Relaxed crystal structures

ZnS (P63mc), relaxed in r2SCAN:
{"group": "P6_3mc", "cell": {"a": 3.811, "c": 31.137}, "sites": [["Zn", "2a", 0, 0, 0], ["Zn", "2a", 0, 0, 0.2002], ["Zn", "2b", "1/3", "2/3", 0.1001], ["Zn", "2b", "1/3", "2/3", 0.4001], ["Zn", "2b", "1/3", "2/3", 0.8001], ["S", "2a", 0, 0, 0.0749], ["S", "2a", 0, 0, 0.2751], ["S", "2b", "1/3", "2/3", 0.1752], ["S", "2b", "1/3", "2/3", 0.475], ["S", "2b", "1/3", "2/3", 0.8751]]}
